Relaxed crystal structures

Ba2AgReO6 (I4/m), relaxed in r2SCAN:
{"group": "I4/m", "cell": {"a": 5.896, "c": 8.635}, "sites": [["Ba", "4d", 0, 0.5, 0.25], ["Ag", "2b", 0, 0, 0.5], ["Re", "2a", 0, 0, 0], ["O", "4e", 0, 0, 0.2183], ["O", "8h", 0.2716, 0.1664, 0]]}

Ag3ReO4Se (P213), relaxed in r2SCAN:
{"group": "P2_13", "cell": {"a": 8.865}, "sites": [["Ag", "12b", 0.2399, 0.0247, 0.385], ["Se", "4a", 0.1125, 0.1125, 0.1125], ["Re", "4a", 0.8573, 0.8573, 0.8573], ["O", "4a", 0.7452, 0.7452, 0.7452], ["O", "12b", 1.028, 0.8848, 0.7644]]}

Ag3ReO4Te (P213), relaxed in r2SCAN:
{"group": "P2_13", "cell": {"a": 9.087}, "sites": [["Ag", "12b", 0.2341, 0.028, 0.3828], ["Te", "4a", 0.1088, 0.1088, 0.1088], ["Re", "4a", 0.8568, 0.8568, 0.8568], ["O", "4a", 0.7474, 0.7474, 0.7474], ["O", "12b", 0.0322, 0.8617, 0.78]]}

Ag2CuReO4Te (P212121), relaxed in r2SCAN:
{"group": "P2_12_12_1", "cell": {"a": 8.957, "b": 8.318, "c": 10.207}, "sites": [["Cu", "4a", 0.3507, -0.0028, 0.4182], ["Ag", "4a", 0.2551, 0.2755, 0.0309], ["Ag", "4a", 0.0287, 0.437, 0.187], ["Te", "4a", -0.0027, 0.1313, 0.0981], ["Re", "4a", 0.8605, 0.7169, 0.8915], ["O", "4a", 0.8207, 0.5906, 0.7596], ["O", "4a", 0.0386, 0.7965, 0.8714], ["O", "4a", 0.7332, -0.1273, 0.8965], ["O", "4a", 0.851, 0.6058, 0.0375]]}

Ag3ReO4Te (P212121), relaxed in r2SCAN:
{"group": "P2_12_12_1", "cell": {"a": 9.037, "b": 8.323, "c": 10.785}, "sites": [["Ag", "4a", 0.3561, -0.0578, 0.418], ["Ag", "4a", 0.2131, 0.3383, 0.0432], ["Ag", "4a", -0.0137, 0.4471, 0.2211], ["Te", "4a", -0.0375, 0.1651, 0.1005], ["Re", "4a", 0.8629, 0.7197, 0.9089], ["O", "4a", 0.8134, 0.5861, 0.7916], ["O", "4a", 0.0376, 0.7948, 0.8801], ["O", "4a", 0.7383, -0.122, 0.9115], ["O", "4a", 0.8608, 0.6193, 0.0503]]}

Ag6Re2O8TeSe (P21), relaxed in r2SCAN:
{"group": "P2_1", "cell": {"a": 8.954, "b": 9.021, "c": 8.962, "beta": 90.24}, "sites": [["Ag", "2a", 0.2412, 0.026, 0.1383], ["Ag", "2a", 0.3915, 0.2411, 0.7717], ["Ag", "2a", 0.0251, 0.3869, 0.982], ["Ag", "2a", 0.266, 0.9736, 0.6238], ["Ag", "2a", 0.1241, 0.7657, 0.2799], ["Ag", "2a", 0.4739, 0.6184, 0.4913], ["Te", "2a", 0.1134, 0.1122, 0.8562], ["Se", "2a", 0.3896, 0.8915, 0.3605], ["Re", "2a", 0.8521, 0.8598, 0.6074], ["Re", "2a", 0.6427, 0.1456, 0.1106], ["O", "2a", 0.7395, 0.7481, 0.4991], ["O", "2a", 0.0259, 0.8711, 0.5222], ["O", "2a", 0.768, 0.0336, 0.6183], ["O", "2a", 0.8667, 0.7787, 0.7827], ["O", "2a", 0.7537, 0.2544, 0.9989], ["O", "2a", 0.4684, 0.1308, 0.0256], ["O", "2a", 0.726, 0.9723, 0.1273], ["O", "2a", 0.6281, 0.2307, 0.2844]]}

Ag12Re4O16Te3Se (R3), relaxed in r2SCAN:
{"group": "R3", "cell": {"a": 12.75, "c": 15.703}, "sites": [["Se", "3a", 0, 0, 0.1093], ["Te", "9b", 0.0918, -0.3115, 0.2968], ["Ag", "9b", 0.0223, -0.1606, 0.2129], ["Ag", "9b", -0.1152, -0.514, 0.3742], ["Ag", "9b", 0.2981, 0.3534, 0.47], ["Ag", "9b", 0.1263, -0.0095, 0.6078], ["Re", "3a", 0, 0, 0.8579], ["Re", "9b", 0.263, 0.0254, 0.3801], ["O", "3a", 0, 0, 0.7484], ["O", "9b", 0.3386, 0.1722, 0.417], ["O", "9b", 0.1402, 0.1151, 0.8929], ["O", "9b", 0.1759, 0.0194, 0.2927], ["O", "9b", 0.2824, -0.0376, 0.6844], ["O", "9b", 0.0672, 0.239, 0.4619]]}

NbReO6 (R3), relaxed in r2SCAN:
{"group": "R3", "cell": {"a": 5.316, "c": 13.394}, "sites": [["Re", "3a", 0, 0, 0.012], ["Nb", "3a", 0, 0, 0.518], ["O", "9b", 0.0994, 0.3248, 0.0772], ["O", "9b", -0.0981, -0.3208, -0.0836]]}

Ag6Re2O8TeS (P21), relaxed in r2SCAN:
{"group": "P2_1", "cell": {"a": 8.769, "b": 9.089, "c": 8.68, "beta": 90.75}, "sites": [["Ag", "2a", 0.2569, 0.024, 0.1342], ["Ag", "2a", 0.4085, 0.2506, 0.7654], ["Ag", "2a", 0.0241, 0.4058, 0.9729], ["Ag", "2a", 0.2687, 0.9717, 0.6217], ["Ag", "2a", 0.1194, 0.7711, 0.2895], ["Ag", "2a", 0.4743, 0.6111, 0.5042], ["Te", "2a", 0.1304, 0.1268, 0.8561], ["S", "2a", 0.3786, 0.8923, 0.359], ["Re", "2a", 0.8383, 0.8728, 0.6144], ["Re", "2a", 0.654, 0.1439, 0.1186], ["O", "2a", 0.7224, 0.7509, 0.5157], ["O", "2a", 0.0255, 0.8408, 0.5601], ["O", "2a", 0.7825, 0.052, 0.5682], ["O", "2a", 0.8164, 0.8418, 0.8098], ["O", "2a", 0.7741, 0.2473, 0.0063], ["O", "2a", 0.5046, 0.0804, 0.0031], ["O", "2a", 0.7565, 0.997, 0.195], ["O", "2a", 0.5851, 0.2548, 0.2662]]}

Ag6Re2O8TeSe (P21), relaxed in r2SCAN:
{"group": "P2_1", "cell": {"a": 8.947, "b": 8.208, "c": 10.537, "beta": 88.82}, "sites": [["Ag", "2a", 0.3601, -0.0578, 0.1703], ["Ag", "2a", 0.2345, 0.3302, 0.7765], ["Ag", "2a", 0.0057, 0.4681, 0.9673], ["Ag", "2a", 0.1461, 0.0435, 0.665], ["Ag", "2a", 0.2719, 0.6832, 0.3168], ["Ag", "2a", 0.5096, 0.5772, 0.4837], ["Te", "2a", -0.0329, 0.1846, 0.8418], ["Se", "2a", 0.5216, 0.8434, 0.3579], ["Re", "2a", 0.8664, 0.7237, 0.6552], ["Re", "2a", 0.6318, 0.2841, 0.1608], ["O", "2a", 0.8031, 0.5773, 0.5491], ["O", "2a", 0.0456, 0.7833, 0.611], ["O", "2a", 0.7489, 0.8913, 0.6516], ["O", "2a", 0.8663, 0.6393, 0.8061], ["O", "2a", 0.6858, 0.4205, 0.042], ["O", "2a", 0.4559, 0.2092, 0.1298], ["O", "2a", 0.7567, 0.1227, 0.1635], ["O", "2a", 0.6292, 0.3836, 0.3066]]}

Ag6Re2O8TeSe (P21), relaxed in HSEsol:
{"group": "P2_1", "cell": {"a": 8.409, "b": 8.163, "c": 10.444, "beta": 91.35}, "sites": [["Ag", "2a", 0.2774, -0.0578, 0.1766], ["Ag", "2a", 0.2864, 0.3897, 0.8223], ["Ag", "2a", 0.0158, 0.5337, 0.9648], ["Ag", "2a", 0.215, 0.1441, 0.6517], ["Ag", "2a", 0.2171, 0.7362, 0.3729], ["Ag", "2a", 0.499, 0.5981, 0.4943], ["Te", "2a", -0.0048, 0.2468, 0.8395], ["Se", "2a", 0.5088, 0.8549, 0.3642], ["Re", "2a", 0.9481, 0.7853, 0.639], ["Re", "2a", 0.5475, 0.3073, 0.1324], ["O", "2a", 0.8613, 0.6171, 0.5658], ["O", "2a", 0.1372, 0.8101, 0.5826], ["O", "2a", 0.8378, 0.9562, 0.6025], ["O", "2a", 0.9599, 0.7571, 0.8007], ["O", "2a", 0.5125, 0.3904, -0.0179], ["O", "2a", 0.3812, 0.2064, 0.1823], ["O", "2a", 0.7013, 0.1702, 0.1249], ["O", "2a", 0.597, 0.4595, 0.238]]}

Ag6Re2O8TeSe (P21), relaxed in r2SCAN:
{"group": "P2_1", "cell": {"a": 8.465, "b": 8.128, "c": 10.5, "beta": 91.49}, "sites": [["Ag", "2a", 0.2737, -0.0578, 0.1724], ["Ag", "2a", 0.2825, 0.3899, 0.8212], ["Ag", "2a", 0.0171, 0.5283, 0.9661], ["Ag", "2a", 0.2169, 0.1435, 0.6431], ["Ag", "2a", 0.2098, 0.757, 0.3835], ["Ag", "2a", 0.4944, 0.6096, 0.4932], ["Te", "2a", -0.005, 0.2414, 0.8355], ["Se", "2a", 0.5082, 0.8669, 0.363], ["Re", "2a", 0.947, 0.7949, 0.6484], ["Re", "2a", 0.5433, 0.3132, 0.132], ["O", "2a", 0.873, 0.6163, 0.5771], ["O", "2a", 0.1365, 0.8331, 0.5934], ["O", "2a", 0.8251, 0.9584, 0.6072], ["O", "2a", 0.9582, 0.7709, 0.8114], ["O", "2a", 0.5109, 0.3926, -0.0212], ["O", "2a", 0.3767, 0.2091, 0.1804], ["O", "2a", 0.7009, 0.1774, 0.1305], ["O", "2a", 0.586, 0.472, 0.2364]]}

Ag6Re2O8TeSe (P21), relaxed in HSEsol:
{"group": "P2_1", "cell": {"a": 8.845, "b": 8.955, "c": 8.848, "beta": 90.51}, "sites": [["Ag", "2a", 0.2478, 0.026, 0.1339], ["Ag", "2a", 0.3917, 0.2463, 0.7707], ["Ag", "2a", 0.0264, 0.3933, 0.9809], ["Ag", "2a", 0.2663, 0.9737, 0.6272], ["Ag", "2a", 0.1232, 0.7668, 0.2834], ["Ag", "2a", 0.473, 0.6219, 0.4964], ["Te", "2a", 0.1161, 0.1187, 0.8585], ["Se", "2a", 0.3875, 0.8924, 0.3616], ["Re", "2a", 0.8486, 0.8625, 0.6082], ["Re", "2a", 0.6436, 0.1471, 0.1132], ["O", "2a", 0.7389, 0.7455, 0.5022], ["O", "2a", 0.0314, 0.849, 0.5448], ["O", "2a", 0.7807, 0.0416, 0.5866], ["O", "2a", 0.8368, 0.8066, 0.7934], ["O", "2a", 0.7579, 0.2535, 0.0031], ["O", "2a", 0.4852, 0.1011, 0.0089], ["O", "2a", 0.7413, 0.989, 0.165], ["O", "2a", 0.5951, 0.2497, 0.2704]]}
